Relaxed surfaces of Si2Al15Ga16As31 (Cm)

Miller indices refer to the conventional cell with roughly a = 13.9 Å, b = 8.0 Å, c = 26.5 Å, beta = 100.0°. A slab's termination, or an adsorbate's site, needn't be the most stable one. Unless it was free, the lattice is the bulk crystal's, which may come from another functional.

A (115) slab (45 Al, 93 As, 48 Ga and 6 Si atoms), relaxed in r2SCAN with the first 64 atoms held:
192
Lattice="8.0189 0 0 0.025 45.3468 0 0 0 24.0431" pbc="T T F"
As 0.002 1.404 11.009
As 4.013 1.41 11.038
Al 2.006 2.818 11.021
Al 6.018 2.819 11.029
As 0.007 7.073 11.029
As 4.013 7.063 11.013
Ga 2.011 8.494 11.034
Ga 6.018 8.491 11.03
As 0.007 12.745 11.032
As 4.016 12.747 11.035
Al 2.012 14.159 11.027
Al 6.021 14.159 11.026
As 4.018 18.417 11.036
As 8.026 18.411 11.028
Ga 2.009 19.836 11.035
Ga 6.026 19.84 11.042
As 4.02 24.085 11.033
As 8.03 24.088 11.049
Al 2.017 25.498 11.029
Al 6.024 25.498 11.019
As 0.025 29.745 11.017
Ga 6.053 31.167 11.03
As 4.038 35.411 11.032
Al 2.056 36.819 11.039
Al 6.001 36.857 11.01
As 0.04 41.085 11.032
As 4.026 41.051 10.976
Ga 2.02 42.51 11.033
Ga 6.056 42.487 11.01
As 4.009 29.793 11.076
Ga 1.988 31.236 11.097
As 8.023 35.398 11.091
As 2.006 4.234 13.027
As 6.019 4.235 13.033
Ga 0.003 5.658 13.039
Ga 4.012 5.655 13.032
As 2.01 9.909 13.037
As 6.019 9.907 13.035
Al 4.014 11.321 13.03
Al 8.024 11.323 13.032
As 2.012 15.576 13.034
As 6.02 15.575 13.03
Ga 4.017 16.998 13.047
Ga 8.025 16.997 13.038
As 2.006 21.251 13.035
As 6.029 21.258 13.047
Al 4.014 22.655 13.026
As 2.014 26.917 13.036
As 6.029 26.895 13.029
Ga 4.035 28.313 13.045
Ga 8.018 28.332 13.023
As 6.068 32.633 13.043
Si 0.071 33.96 13.034
Al 3.984 34.006 13.022
As 2.021 38.247 13.028
As 6.044 38.237 13.042
Ga 4.041 39.638 13.022
Ga 8.035 39.673 13.039
As 2.042 43.913 13.042
As 6.03 43.901 13.021
Al 0.025 45.315 13.007
Al 4.038 45.331 13.03
Al 0.012 22.684 13.067
Si 1.992 32.613 13.051
As 0.002 1.25 6.784
As 4.013 1.246 6.804
As 0.004 6.934 6.818
As 4.014 6.936 6.808
As 0.007 12.588 6.806
As 4.015 12.586 6.807
As 4.019 18.277 6.823
As 8.027 18.275 6.818
As 0.014 23.934 6.824
As 4.016 23.924 6.805
As 4.023 29.607 6.847
As 8.033 29.61 6.814
As 4.053 35.251 6.786
As 0.043 40.962 6.764
As 8.003 35.322 6.905
As 4.019 40.84 6.99
Ga 2.005 2.437 7.461
Ga 6.02 2.439 7.463
Al 2.01 8.099 7.48
Al 6.018 8.099 7.479
Ga 2.012 13.777 7.472
Ga 6.02 13.776 7.471
Al 2.012 19.439 7.484
Al 6.024 19.441 7.486
Ga 2.022 25.124 7.48
Ga 6.018 25.116 7.472
Al 2.014 30.774 7.487
Al 6.032 30.77 7.485
Ga 2.061 36.424 7.46
Ga 5.978 36.551 7.516
Al 2.004 42.106 7.513
Al 6.068 42.061 7.52
Ga 8.017 0.038 8.941
Al 0.004 5.703 8.946
Al 4.013 5.696 8.931
Al 8.026 17.042 8.946
Al 8.026 28.375 8.944
Ga 4.019 34.046 8.95
Al 8.015 39.734 8.928
Ga 4.013 0.045 8.966
As 2.007 4.274 9.034
As 6.019 4.274 9.04
As 2.01 9.947 9.033
As 6.019 9.947 9.031
Ga 0.006 11.375 8.964
Ga 4.015 11.376 8.966
As 2.013 15.618 9.043
As 6.02 15.617 9.041
Al 4.017 17.046 8.952
As 2.013 21.288 9.034
As 6.025 21.29 9.038
Ga 4.018 22.716 8.966
Ga 8.03 22.718 8.98
As 6.02 26.956 9.04
Al 4.026 28.399 8.992
As 2.024 32.616 9.032
As 6.026 32.623 9.036
Ga 0.023 34.023 8.992
As 2.048 38.313 9.042
Si 4.062 39.624 9.031
As 2.032 43.966 9.035
As 6.038 43.952 9.015
As 2.022 26.966 9.052
Si 6.015 38.34 9.055
As 0.001 1.43 14.998
As 4.014 1.442 15.016
As 0.004 7.101 15.043
As 4.013 7.098 15.037
As 4.015 12.782 15.017
As 8.024 12.782 15.02
As 4.014 18.446 15.048
As 8.022 18.443 15.042
As 4.008 24.106 15.004
As 0.037 29.782 15.029
As 8.037 35.403 14.961
As 4.047 35.452 15.017
As 0.026 41.11 15.045
As 4.034 41.094 15.023
Ga 2.004 2.867 15.106
Ga 6.02 2.87 15.113
Al 2.01 8.524 15.101
Al 6.017 8.524 15.1
Ga 2.01 14.215 15.117
Ga 6.019 14.215 15.115
Al 2.007 19.868 15.102
Al 6.019 19.87 15.108
As 7.987 24.165 15.063
Ga 2.02 25.528 15.082
As 4.028 29.784 15.072
Al 1.996 31.247 15.099
Al 6.073 31.197 15.119
Ga 2.038 36.852 15.082
Ga 6.038 36.874 15.113
Al 2.035 42.522 15.106
Al 6.035 42.52 15.096
Ga 5.951 25.618 15.191
Si 4.168 27.932 16.54
Al 0.004 5.249 16.596
Al 4.013 5.246 16.592
Ga 4.014 10.939 16.576
Ga 8.024 10.937 16.576
Al 4.014 16.595 16.602
Al 8.025 16.595 16.6
Ga 4.005 22.278 16.579
Ga 8.016 22.29 16.587
Al 8.019 27.954 16.593
Ga 0.041 33.57 16.59
Ga 4.02 33.612 16.59
Al 0.026 39.249 16.593
Al 4.037 39.222 16.573
Ga 0.027 44.939 16.566
Ga 4.035 44.943 16.573
As 2.01 9.756 17.242
As 6.018 9.755 17.241
As 2 21.097 17.244
As 6.013 21.102 17.248
As 2.16 26.877 17.162
As 2.022 38.057 17.24
As 2.032 43.764 17.242
As 6.039 43.761 17.232
As 2.007 4.073 17.259
As 6.019 4.077 17.265
As 2.01 15.422 17.269
As 6.02 15.422 17.267
As 2.037 32.427 17.305
As 6.033 32.439 17.255
As 6.051 38.076 17.273
Si 5.983 26.794 17.354

A (010) slab (45 Al, 93 As, 48 Ga and 6 Si atoms), relaxed in r2SCAN:
192
Lattice="13.887 0 0 -4.6219 26.1537 0 0 0 25.993" pbc="T T F"
As 1.267 5.798 6.749
As -1.05 9.058 6.747
As 10.525 12.349 6.747
As 8.204 15.6 6.747
As 3.571 22.12 6.704
As 3.572 2.515 6.756
As 5.902 18.905 6.757
As 1.349 25.485 6.939
Ga 1.523 3.532 7.394
Ga 10.797 10.084 7.391
Ga 6.172 16.638 7.398
Ga 1.586 23.147 7.444
Al 3.837 0.277 7.514
Al -0.781 6.798 7.45
Al 8.474 13.341 7.452
Al 3.841 19.88 7.451
As 4.726 5.76 8.715
As 2.386 9.004 8.727
As 0.077 12.314 8.719
As -2.245 15.572 8.722
As 9.326 18.864 8.719
As 6.995 22.161 8.722
Si 4.662 25.477 8.663
As 6.996 2.394 8.763
Ga 4.693 23.063 8.837
As -0.067 2.401 8.918
Ga 4.697 3.321 8.892
As 11.506 5.659 8.938
Al 2.405 6.548 8.88
As 9.207 8.955 8.922
Ga 0.094 9.875 8.87
As 6.875 12.204 8.944
Al -2.232 13.117 8.878
As 4.579 15.498 8.921
Ga 9.345 16.426 8.869
As 2.247 18.745 8.947
Al 7.026 19.695 8.882
As -0.054 22.033 8.927
As -2.409 25.248 8.899
Si 7.078 0.017 8.984
Al 0.112 0.079 9.497
Ga 11.667 3.311 9.468
Al 9.367 6.626 9.466
Ga 7.053 9.86 9.47
Al 4.73 13.167 9.466
Ga 2.425 16.401 9.471
Al 0.101 19.699 9.467
Ga -2.219 22.913 9.478
As 3.45 2.419 10.901
Ga 7.891 3.095 10.893
As 1.123 5.679 10.92
Al 5.573 6.368 10.869
As -1.171 8.962 10.905
Ga 3.243 9.637 10.87
As 10.386 12.242 10.913
Al 0.945 12.912 10.868
As 8.082 15.505 10.905
Ga -1.386 16.188 10.87
As 5.753 18.797 10.909
Al 10.196 19.445 10.867
As 3.46 22.047 10.889
Ga 7.873 22.721 10.881
As 1.103 25.343 10.906
Al 5.528 25.986 10.852
Ga 1.159 3.232 11.03
As 7.929 5.585 11.031
Al 12.716 6.521 11.033
Ga 10.423 9.8 11.046
As 3.301 12.131 11.041
Al 8.084 13.063 11.04
Ga 5.793 16.353 11.043
As -1.33 18.681 11.048
Al 3.446 19.609 11.046
Ga 1.174 22.879 11.048
Al -1.247 26.128 11.045
As 10.241 2.316 11.07
As 5.61 8.852 11.055
As 0.977 15.396 11.053
As -3.66 21.919 11.068
As 7.93 25.247 11.116
As -0.094 2.326 12.996
As 6.833 2.375 12.996
Ga 4.505 3.188 12.996
Ga 11.474 3.203 12.996
As 4.538 5.65 12.996
As 11.502 5.664 12.996
Al 2.214 6.444 12.996
Al 9.156 6.435 12.996
As 2.215 8.907 12.996
As 9.186 8.907 12.996
Ga -0.108 9.731 12.996
Ga 6.864 9.733 12.996
As -0.088 12.192 12.996
As 6.857 12.199 12.996
Al 4.521 12.999 12.996
Al 11.475 12.993 12.996
As -2.413 15.454 12.996
As 4.555 15.469 12.996
Ga 2.225 16.281 12.996
Ga 9.146 16.27 12.996
As 2.215 18.743 12.996
As 9.163 18.729 12.996
Al 6.84 19.532 12.996
Al -0.112 19.571 12.996
As -0.108 22.048 12.996
As 6.831 21.995 12.996
Ga 4.499 22.807 12.996
Ga -2.449 22.91 12.996
Si -2.474 25.308 12.996
As 4.541 25.271 12.996
Al 2.227 26.07 12.996
Si 9.188 26.06 12.996
As 10.241 2.316 14.923
As 5.61 8.852 14.938
Ga 10.423 9.8 14.947
As 0.977 15.396 14.94
Ga 5.793 16.353 14.95
As -1.33 18.681 14.945
Al 3.446 19.609 14.947
As -3.66 21.919 14.925
Ga 1.174 22.879 14.944
As 7.93 25.247 14.877
Al -1.247 26.128 14.948
Ga 1.159 3.232 14.963
As 7.929 5.585 14.962
Al 12.716 6.521 14.96
As 3.301 12.131 14.952
Al 8.084 13.063 14.953
As 3.45 2.419 15.092
Ga 7.891 3.095 15.1
As 1.123 5.679 15.073
Al 5.573 6.368 15.124
As -1.171 8.962 15.088
Ga 3.243 9.637 15.123
As 10.386 12.242 15.08
Al 0.945 12.912 15.125
As 8.082 15.505 15.088
Ga -1.386 16.188 15.123
As 5.753 18.797 15.084
Al 10.196 19.445 15.126
As 3.46 22.047 15.104
Ga 7.873 22.721 15.112
As 1.103 25.343 15.087
Al 5.528 25.986 15.141
Al 0.112 0.079 16.496
Ga 11.667 3.311 16.525
Al 9.367 6.626 16.527
Ga 7.053 9.86 16.523
Al 4.73 13.167 16.527
Ga 2.425 16.401 16.522
Al 0.101 19.699 16.526
Ga -2.219 22.913 16.515
Si 7.078 0.017 17.009
As 6.875 12.204 17.049
As 2.247 18.745 17.046
As -0.067 2.401 17.075
Ga 4.697 3.321 17.101
As 11.506 5.659 17.055
Al 2.405 6.548 17.113
As 9.207 8.955 17.071
Ga 0.094 9.875 17.123
Al -2.232 13.117 17.115
As 4.579 15.498 17.072
Ga 9.345 16.426 17.124
Al 7.026 19.695 17.111
As -0.054 22.033 17.066
As -2.409 25.248 17.094
As 6.996 2.394 17.23
Ga 4.693 23.063 17.156
As 4.726 5.76 17.278
As 2.386 9.004 17.266
As 0.077 12.314 17.274
As -2.245 15.572 17.271
As 9.326 18.864 17.274
As 6.995 22.161 17.271
Si 4.662 25.477 17.33
Al 3.837 0.277 18.479
Al -0.781 6.798 18.543
Al 8.474 13.341 18.541
Al 3.841 19.88 18.542
Ga 1.586 23.147 18.549
Ga 1.523 3.532 18.599
Ga 10.797 10.084 18.602
Ga 6.172 16.638 18.595
As 1.349 25.485 19.054
As 3.572 2.515 19.237
As 1.267 5.798 19.244
As -1.05 9.058 19.246
As 10.525 12.349 19.246
As 8.204 15.6 19.246
As 5.902 18.905 19.235
As 3.571 22.12 19.289

A (115) slab (45 Al, 93 As, 48 Ga and 6 Si atoms), relaxed in r2SCAN with the first 64 atoms held:
192
Lattice="8.0189 0 0 0.025 45.3468 0 0 0 24.0492" pbc="T T F"
As 2.006 4.232 11.005
As 6.016 4.234 11.006
Al 4.011 5.648 11.002
Al 8.02 5.646 10.999
As 2.007 9.9 11
As 6.018 9.901 11.004
Ga 4.012 11.322 11.007
Ga 8.023 11.324 11.017
As 2.016 15.583 11.017
As 6.012 15.577 11.005
Al 4.018 17.009 11.036
Al 8.02 16.98 10.996
As 2.016 21.22 10.998
As 6.02 21.242 11.006
Ga 0.022 22.638 11.014
Ga 4.005 22.657 10.992
Si 5.998 26.938 11.02
As 2.055 26.958 11.012
Si 4.077 28.285 11.003
Al 7.99 28.331 10.992
As 2.031 32.562 11.012
As 6.027 32.573 10.998
Ga 0.028 33.963 10.991
Ga 4.022 33.998 11.009
As 2.017 38.226 10.991
As 6.048 38.238 11.011
Al 4.031 39.64 10.976
Al 0.026 39.656 11
As 2.031 43.907 11.002
As 6.037 43.906 10.997
Ga 0.025 45.327 11.001
Ga 4.034 45.33 11.008
As 4.009 1.397 13.011
As 8.018 1.396 13.007
Al 2.004 2.81 13.003
Al 6.014 2.809 13.002
As 4.011 7.067 13.012
As 8.019 7.062 13.004
Ga 2.002 8.487 13.01
Ga 6.019 8.49 13.017
As 4.013 12.735 13.009
As 8.023 12.738 13.025
Al 2.01 14.148 13.005
Al 6.017 14.148 12.995
As 0.018 18.395 12.993
Ga 6.046 19.817 13.006
As 4.031 24.062 13.008
Al 2.048 25.469 13.015
Al 5.994 25.507 12.985
As 0.032 29.735 13.007
As 4.019 29.702 12.952
Ga 6.049 31.138 12.986
Ga 2.013 31.16 13.009
As 0.02 35.401 12.985
As 4.031 35.408 13.014
Al 2.024 36.815 12.997
Al 6.036 36.816 13.005
As 0.025 41.07 13.005
As 4.031 41.06 12.989
Ga 2.029 42.491 13.01
Ga 6.035 42.488 13.006
As 4.002 18.443 13.052
Ga 1.981 19.887 13.073
As 8.016 24.048 13.067
As 6.023 26.727 6.749
Si 2.001 32.44 6.726
As 2.007 4.073 6.777
As 6.015 4.073 6.778
As 2.005 9.764 6.792
As 6.019 9.767 6.796
As 2.012 15.414 6.786
As 6.016 15.413 6.78
As 1.992 21.12 6.786
As 6.035 21.128 6.809
As 2.006 26.744 6.78
As 2.031 38.08 6.763
As 6.046 38.082 6.77
As 2.03 43.768 6.79
As 6.039 43.769 6.786
As 6.147 32.497 6.906
Ga 4.011 5.264 7.444
Ga 8.02 5.262 7.443
Ga 8.022 16.6 7.442
Al 4.007 22.26 7.449
Ga 4.028 27.892 7.439
Ga 8.01 27.921 7.433
Ga 0.03 39.273 7.439
Ga 4.036 39.268 7.434
Al 4.011 10.927 7.457
Al 8.023 10.933 7.463
Ga 4.016 16.605 7.454
Al 8.03 22.302 7.493
Si 0.158 33.524 7.525
Al 4.019 33.623 7.473
Al 0.025 44.933 7.451
Al 4.035 44.933 7.453
Ga 2.006 2.863 8.936
Ga 6.014 2.864 8.938
Al 2.006 8.529 8.919
Al 6.017 8.53 8.922
Ga 2.012 14.21 8.949
Ga 6.015 14.204 8.941
Al 2.008 19.869 8.909
Al 6.022 19.868 8.923
Ga 2.036 25.525 8.938
Al 1.967 31.232 8.893
Ga 2.045 36.858 8.913
Ga 6.046 36.88 8.929
Al 2.03 42.538 8.919
Al 6.039 42.536 8.914
As 0 1.435 9.002
As 4.01 1.434 9.006
As 4.012 7.105 9.015
As 8.021 7.103 9.013
As 4.011 12.775 9.007
As 8.024 12.781 9.017
As 4.015 18.448 9.025
As 8.024 18.443 9.01
As 4.031 24.109 8.992
Ga 5.991 25.613 9.003
As 0.023 29.758 9.014
Al 6.044 31.146 8.981
As 0.032 35.399 8.953
As 4.056 35.463 9.024
As 0.026 41.111 9.013
As 4.034 41.109 9.002
As 8.009 24.16 9.058
As 3.988 29.74 9.068
As 2.005 4.269 14.991
As 6.015 4.27 14.99
As 2.007 9.931 15.017
As 6.017 9.932 15.022
As 2.013 15.618 14.992
As 6.013 15.612 14.983
Si 1.973 21.305 15.026
As 6.057 21.312 15.016
Si 0.048 22.619 15.014
As 2.012 26.933 15
As 6.038 26.94 15.005
As 2.034 32.599 15.012
As 6.025 32.585 14.993
Al 8.036 34.005 15.045
As 2.025 38.274 14.984
As 6.038 38.277 14.989
As 2.03 43.936 15.013
As 6.037 43.933 15.01
Al 4.009 0.013 15.075
Al 8.017 0.011 15.071
Ga 4.01 5.702 15.091
Ga 8.02 5.702 15.088
Al 4.011 11.356 15.078
Al 8.022 11.355 15.09
Ga 8.018 17.041 15.085
Ga 4.017 17.056 15.108
Al 3.976 22.695 15.082
Ga 4.028 28.334 15.071
Ga 8.033 28.377 15.095
Al 4.033 34.023 15.076
Ga 0.023 39.709 15.088
Ga 4.03 39.707 15.076
Ga 2.004 2.425 16.548
Ga 6.014 2.426 16.548
Ga 2.007 13.775 16.55
Ga 6.018 13.774 16.547
Ga 2.051 25.063 16.53
Ga 6.002 25.103 16.545
Ga 2.026 36.425 16.538
Ga 6.035 36.43 16.544
Al 2.008 8.081 16.573
Al 6.015 8.081 16.575
Al 6.058 19.421 16.587
Al 1.954 19.474 16.585
Al 6.037 30.748 16.561
Al 2.017 30.752 16.567
Al 2.028 42.086 16.569
Al 6.037 42.085 16.568
As 8.021 23.828 17.065
As 4.01 1.244 17.216
As 8.018 1.241 17.212
As 4.011 6.908 17.244
As 8.021 6.908 17.24
As 4.013 12.591 17.215
As 8.022 12.595 17.225
As 4.006 18.318 17.219
As 4.025 29.578 17.199
As 0.02 35.236 17.187
As 4.032 35.253 17.218
As 0.023 40.915 17.24
As 4.032 40.91 17.231
As 8.019 18.204 17.263
As 4.04 23.93 17.261
As 0.018 29.586 17.251

A (31-1) slab (45 Al, 93 As, 48 Ga and 6 Si atoms), relaxed in r2SCAN with the first 64 atoms held:
192
Lattice="13.8932 0 0 4.6346 26.1537 0 0 0 24.0431" pbc="T T F"
Al 0.016 0.003 10.979
As 2.312 0.819 11.032
As 9.214 0.778 11.008
Ga 2.327 3.275 11.007
Ga 9.245 3.268 11.033
As 11.59 4.023 11.006
As 4.638 4.099 11.032
Al 4.634 6.547 11.015
Al 11.58 6.497 11.023
As 13.891 7.335 11.021
As 6.951 7.35 11.02
Ga 6.951 9.801 11.02
Ga 13.894 9.792 11.022
As 2.319 10.617 11.022
As 9.266 10.627 11.02
Al 2.32 13.077 11.022
Al 9.266 13.081 11.022
As 4.635 13.892 11.023
As 11.581 13.888 11.023
Ga 4.637 16.347 11.023
Ga 11.581 16.339 11.023
As 6.951 17.184 11.022
As 13.896 17.165 11.026
Al 6.951 19.647 11.023
Al 13.898 19.619 11.027
As 16.212 20.424 11.025
As 9.276 20.451 11.024
Ga 9.252 22.909 11.033
Ga 16.217 22.875 11.017
As 4.635 23.701 11.04
As 11.586 23.765 11.017
Si 6.918 0.02 11.075
Al 3.507 0.003 12.994
Si 5.809 0.783 12.998
Ga 5.811 3.173 12.994
Ga 12.739 3.268 13.049
As 1.164 4.08 13.022
As 8.097 4.099 13.028
Al 1.163 6.538 13.026
Al 8.115 6.546 13.023
As 3.482 7.335 13.031
As 10.429 7.348 13.018
Ga 3.48 9.791 13.029
Ga 10.428 9.799 13.021
As 5.794 10.623 13.026
As 12.741 10.626 13.026
Al 5.794 13.079 13.027
Al 12.741 13.081 13.027
As 8.109 13.891 13.027
As 15.056 13.889 13.027
Ga 8.108 16.346 13.026
Ga 15.055 16.341 13.03
As 3.477 17.165 13.03
As 10.426 17.17 13.027
Al 10.425 19.625 13.028
Al 17.368 19.618 13.03
As 5.787 20.427 13.041
As 12.735 20.45 13.02
Ga 5.799 22.877 13.02
Ga 12.741 22.909 13.046
As 8.096 23.7 13.037
As 15.06 23.705 13.023
Al 10.405 0 13.058
As 12.777 0.778 13.064
As 9.36 0.743 6.744
As 4.75 3.908 6.818
As 11.703 4.004 6.768
As 7.063 7.242 6.789
As 14.014 7.275 6.785
As 2.441 10.532 6.791
As 9.389 10.514 6.799
As 4.754 13.81 6.791
As 11.704 13.814 6.793
As 7.075 17.061 6.795
As 14.029 17.094 6.802
As 9.394 20.335 6.785
As 16.357 20.392 6.792
As 11.707 23.6 6.778
As 2.31 0.671 6.9
As 4.778 23.757 6.89
Ga 9.589 3.054 7.438
Ga 9.592 22.643 7.448
Ga 2.597 3.038 7.507
Al 4.952 6.261 7.468
Al 11.894 6.31 7.455
Ga 7.258 9.565 7.453
Ga 14.208 9.586 7.453
Al 2.637 12.849 7.464
Al 9.587 12.841 7.465
Ga 4.947 16.119 7.457
Ga 11.902 16.131 7.457
Al 7.278 19.377 7.46
Al 14.229 19.422 7.465
Ga 16.53 22.704 7.484
Al 11.925 25.914 7.455
Si 4.872 25.981 7.636
Al 10.358 0.021 8.892
Ga 12.721 3.245 8.917
Al 8.065 6.563 8.941
Al 15.014 6.592 8.931
Ga 3.446 9.83 8.943
Al 5.75 13.108 8.937
Al 12.697 13.108 8.939
Al 10.38 19.646 8.943
Al 17.328 19.655 8.942
Ga 12.701 22.912 8.936
Al 3.438 0.002 9.022
Si 12.651 0.856 9.008
Ga 5.763 3.291 8.996
As 1.113 4.139 9.034
As 8.084 4.1 9.021
As 3.453 7.366 9.009
As 10.393 7.354 9.031
Ga 10.391 9.818 8.956
As 5.766 10.647 9.022
As 12.709 10.647 9.027
As 8.077 13.908 9.023
As 15.024 13.912 9.024
Ga 8.075 16.369 8.955
Ga 15.023 16.375 8.954
As 3.451 17.195 9.025
As 10.396 17.189 9.029
As 5.764 20.452 9.007
As 12.702 20.454 9.035
Ga 5.788 22.909 9.016
As 8.099 23.712 9.024
As 15.005 23.726 9.036
As 5.801 0.797 9.079
As 2.226 0.803 14.965
As 4.603 4.078 14.973
As 6.918 7.357 15.021
As 13.866 7.367 15.02
As 2.294 10.647 15.021
As 9.239 10.642 15.016
As 4.605 13.908 15.024
As 11.552 13.908 15.022
As 6.923 17.191 15.026
As 13.87 17.2 15.016
As 9.237 20.444 15.029
As 16.186 20.47 15.015
As 11.563 23.72 15.046
As 4.608 23.78 14.995
Al 6.914 0.037 15.061
As 9.256 0.81 15.071
Ga 2.271 3.291 15.104
Ga 9.257 3.278 15.083
As 11.58 4.096 15.057
Al 4.595 6.539 15.109
Al 11.54 6.554 15.105
Ga 6.92 9.818 15.098
Ga 13.868 9.824 15.096
Al 9.225 13.103 15.111
Al 16.172 13.107 15.111
Ga 4.605 16.369 15.102
Ga 11.551 16.37 15.1
Al 6.911 19.652 15.122
Al 13.855 19.664 15.11
Ga 9.244 22.906 15.102
Ga 16.162 22.937 15.116
Si 13.841 0.033 15.153
Ga 13.112 2.934 16.58
Ga 6.097 3.038 16.558
Al 1.494 6.309 16.573
Al 8.431 6.291 16.575
Ga 3.801 9.575 16.584
Ga 10.74 9.571 16.586
Al 6.115 12.841 16.58
Al 13.061 12.844 16.581
Ga 8.423 16.111 16.589
Ga 15.37 16.13 16.586
Al 3.789 19.402 16.578
Al 10.745 19.372 16.585
Ga 13.056 22.629 16.601
Ga 6.11 22.714 16.59
Al 8.389 25.934 16.558
Al 15.477 25.902 16.576
Si 13.023 0.618 17.23
As 5.875 0.728 17.213
As 1.301 4.001 17.246
As 8.226 3.971 17.233
As 3.608 7.268 17.249
As 12.864 10.524 17.249
As 5.893 20.394 17.24
As 10.545 7.261 17.251
As 5.922 10.524 17.251
As 8.23 13.802 17.256
As 15.175 13.817 17.253
As 3.601 17.08 17.251
As 10.546 17.055 17.255
As 12.861 20.318 17.266
As 8.236 23.62 17.252
As 15.169 23.584 17.264

A (10-3) slab (45 Al, 93 As, 48 Ga and 6 Si atoms), relaxed in r2SCAN with the first 64 atoms held:
192
Lattice="8.0224 0 0 0 45.3423 0 0 0 24.1007" pbc="T T F"
Al 0 11.342 11.042
Ga 4.011 17.01 10.975
As 2.005 4.231 11.076
As 6.017 4.231 11.076
Ga 4.011 5.65 11.065
Ga 0 5.652 11.068
As 2 9.914 11.059
As 6.022 9.914 11.059
Al 4.011 11.316 11.074
As 2.014 15.567 11.089
As 6.008 15.567 11.089
Ga 0 16.968 11.07
As 1.954 21.269 11.051
As 6.068 21.269 11.051
Si 0 22.692 11.127
Al 4.011 22.682 11.097
As 2.013 26.918 11.083
As 6.009 26.918 11.083
Ga 0 28.322 11.064
Ga 4.011 28.319 11.064
As 2.014 32.559 11.088
As 6.008 32.559 11.088
Al 0 33.971 11.102
Al 4.011 33.984 11.084
As 2.006 38.242 11.079
As 6.017 38.242 11.079
Ga 0 39.662 11.07
Ga 4.011 39.662 11.073
As 2.006 43.909 11.073
As 6.016 43.909 11.073
Al 0 45.324 11.075
Al 4.011 45.323 11.077
As 4.011 18.426 13.015
Si 0 24.064 13.03
As 0 1.404 13.074
As 4.011 1.405 13.073
Al 2.005 2.816 13.081
Al 6.017 2.816 13.081
As 0 7.07 13.076
As 4.011 7.073 13.071
Ga 2.003 8.496 13.065
Ga 6.019 8.496 13.065
As 0 12.732 13.066
As 4.011 12.738 13.072
Al 2.002 14.144 13.081
Al 6.02 14.144 13.081
As 0 18.404 13.07
Ga 1.994 19.838 13.088
Ga 6.028 19.838 13.088
As 4.011 24.081 13.085
Al 1.996 25.452 13.055
Al 6.026 25.452 13.055
As 0 29.734 13.078
As 4.011 29.699 13.126
Ga 1.997 31.157 13.108
Ga 6.025 31.157 13.108
As 0 35.424 13.082
As 4.011 35.416 13.073
Al 2.008 36.827 13.083
Al 6.015 36.827 13.083
As 0 41.072 13.083
As 4.011 41.064 13.095
Ga 2.007 42.493 13.078
Ga 6.015 42.493 13.078
As 2.006 4.079 6.835
As 6.017 4.079 6.835
As 1.998 21.124 6.816
As 6.025 21.124 6.816
As 2.005 38.079 6.847
As 6.018 38.079 6.847
As 2.006 9.74 6.852
As 6.016 9.74 6.852
As 2.118 15.522 6.933
As 5.905 15.522 6.933
As 1.997 26.705 6.87
As 6.025 26.705 6.87
As 2.004 32.426 6.87
As 6.018 32.426 6.87
As 2.006 43.761 6.863
As 6.016 43.761 6.863
Al 0 5.245 7.501
Al 4.011 5.245 7.5
Ga 0 10.917 7.501
Ga 4.011 10.915 7.51
Ga 0 22.277 7.504
Ga 4.011 22.28 7.511
Al 0 27.9 7.526
Al 4.011 27.88 7.54
Ga 0 33.606 7.534
Ga 4.011 33.604 7.531
Al 0 39.249 7.512
Al 4.011 39.247 7.515
Ga 0 44.938 7.524
Ga 4.011 44.939 7.525
Al 0 16.654 7.562
Si 4.011 16.744 7.648
Ga 2.006 2.867 8.99
Ga 6.017 2.867 8.99
Al 2.005 8.513 9.006
Al 6.017 8.513 9.006
As 0 12.796 9.026
Ga 2.028 14.196 9.049
Ga 5.994 14.196 9.049
Al 1.992 19.878 8.96
Al 6.031 19.878 8.96
Ga 2.01 25.536 9.044
Ga 6.012 25.536 9.044
Al 2.006 31.189 9.01
Al 6.016 31.189 9.01
Ga 2.003 36.87 9.002
Ga 6.019 36.87 9.002
Al 2.006 42.524 9.006
Al 6.016 42.524 9.006
As 0 1.441 9.086
As 4.011 1.441 9.087
As 0 7.096 9.06
As 4.011 7.097 9.059
As 4.011 12.757 9.076
As 0 18.475 9.096
Si 4.011 18.526 9.052
As 4.011 24.101 9.096
As 0 29.767 9.058
As 4.011 29.767 9.059
As 0 35.436 9.108
As 4.011 35.443 9.094
As 0 41.106 9.063
As 4.011 41.106 9.065
As 0 24.062 9.153
As 2.007 15.617 15.046
As 6.015 15.617 15.046
Ga 0 22.739 15.03
As 2.055 26.989 15.004
As 5.967 26.989 15.004
Ga 0 0.029 15.145
Ga 4.011 0.03 15.144
As 2.006 4.278 15.064
As 6.016 4.278 15.064
As 2.006 9.942 15.071
As 6.016 9.942 15.071
Ga 0 11.362 15.139
Ga 4.011 11.366 15.143
Al 4.011 17.044 15.118
As 1.997 21.272 15.092
As 6.026 21.272 15.092
Ga 4.011 22.69 15.143
As 2 32.597 15.111
As 6.023 32.597 15.111
Ga 0 34.028 15.149
Ga 4.011 34.013 15.135
As 2.005 38.276 15.076
As 6.017 38.276 15.076
As 2.006 43.95 15.079
As 6.017 43.95 15.079
Al 0 5.697 15.161
Al 4.011 5.699 15.158
Al 0 17.037 15.156
Al 0 28.399 15.18
Si 4.011 28.411 15.207
Al 0 39.695 15.166
Al 4.011 39.69 15.177
Ga 2.006 2.435 16.639
Ga 6.016 2.435 16.639
Al 2.006 8.092 16.625
Al 6.017 8.092 16.625
Ga 2.01 13.781 16.624
Ga 6.012 13.781 16.624
Al 2.008 19.413 16.622
Al 6.015 19.413 16.622
Ga 2.029 25.149 16.593
Ga 5.993 25.149 16.593
Al 2.048 30.666 16.601
Al 5.975 30.666 16.601
Ga 2.004 36.424 16.645
Ga 6.018 36.424 16.645
Al 2.006 42.097 16.632
Al 6.017 42.097 16.632
As 0 23.973 17.203
As 0 1.252 17.302
As 4.011 1.251 17.302
As 0 6.934 17.29
As 4.011 6.933 17.289
As 0 12.597 17.284
As 4.011 12.591 17.295
As 0 18.249 17.289
As 4.011 18.233 17.266
As 4.011 23.94 17.285
Si 4.011 29.42 17.265
As 0 29.605 17.291
As 0 35.247 17.313
As 4.011 35.239 17.295
As 0 40.939 17.293
As 4.011 40.942 17.299
